Relaxed structures from a DFT study of the aqueous equilibrium [Al(H2O)6]³⁺ + C7H3NO4²⁻ ⇌ [Al(C7H3NO4)(H2O)3]⁺ + 3 H2O; ligand, in any protonation state: dipicolinate

They can include metastable forms and fragments. Learned potentials proposed many of the starting structures.

A dissolved species (1 Al, 7 C, 9 H, 1 N and 7 O atoms, charge +1, singlet), relaxed in B3LYP-D4 in a continuum of water:
25
pbc="F F F"
Al 0.866 0.563 -0.834
N -0.407 -0.265 0.366
C -0.234 -0.085 1.67
C 0.992 0.777 1.923
O 1.588 1.138 0.823
O 1.35 1.08 3.057
C -1.126 -0.665 2.57
C -2.179 -1.425 2.039
C -2.329 -1.591 0.653
C -1.392 -0.974 -0.173
C -1.28 -0.961 -1.689
O -2.083 -1.551 -2.404
O -0.261 -0.268 -2.111
H -1.005 -0.532 3.645
H -2.895 -1.896 2.715
H -3.146 -2.18 0.234
O 2.097 1.363 -2.025
O 2.015 -0.994 -0.816
O -0.183 2.188 -0.953
H 2.102 2.316 -2.218
H 2.997 1.02 -2.159
H 2.114 -1.538 -1.616
H 2.879 -0.962 -0.373
H 0.138 3.006 -0.536
H -0.619 2.435 -1.786

A dissolved species with 12 outer waters (1 Al, 7 C, 33 H, 1 N and 19 O atoms, charge +1, singlet), relaxed in B3LYP-D4 in a continuum of water:
61
pbc="F F F"
Al -0.229 -0.693 0.539
N -1.708 -1.727 1.31
C -1.73 -1.894 2.627
C -0.542 -1.211 3.275
O 0.22 -0.606 2.41
O -0.353 -1.243 4.487
C -2.771 -2.604 3.222
C -3.773 -3.114 2.383
C -3.727 -2.905 0.997
C -2.646 -2.186 0.49
C -2.349 -1.781 -0.938
O -3.127 -2.022 -1.863
O -1.227 -1.143 -1.055
H -2.802 -2.751 4.302
H -4.604 -3.675 2.816
H -4.506 -3.286 0.337
O 1.171 0.298 -0.179
O 0.823 -2.287 0.328
O -1.255 0.905 0.684
H 0.996 1.09 -0.768
H 2.056 -0.104 -0.439
H 1.104 -2.462 -0.62
H 1.666 -2.327 0.86
H -0.868 1.642 1.25
H -1.599 1.31 -0.163
O 1.781 -2.528 -2.159
H 1.222 -1.936 -2.71
H 2.533 -1.958 -1.888
O 3.207 -2.184 1.566
H 3.167 -1.444 2.226
H 3.645 -2.929 2.004
O 0.045 -0.672 -3.419
H 0.491 0.182 -3.307
H -0.467 -0.791 -2.585
O -2.033 1.978 -1.626
H -2.632 2.762 -1.588
H -2.383 1.372 -2.326
O -0.186 2.796 2.172
H 0.352 3.341 1.541
H 0.46 2.361 2.75
O -2.815 0.208 -3.605
H -3.014 -0.603 -3.089
H -1.915 0.038 -3.937
O -3.672 4.175 -1.471
H -3.18 5.009 -1.548
H -4.112 4.234 -0.608
O 3.473 -0.809 -0.802
H 3.63 -1.331 0.015
H 4.245 -0.203 -0.916
O 0.614 2.377 -1.701
H 0.991 2.418 -2.592
H -0.373 2.293 -1.808
O 5.604 0.886 -1.157
H 5.632 1.251 -2.055
H 5.564 1.665 -0.58
O 1.122 4.233 0.266
H 1.012 3.623 -0.501
H 2.08 4.31 0.393
O 2.785 -0.02 3.147
H 1.824 -0.099 2.939
H 3.082 0.769 2.67
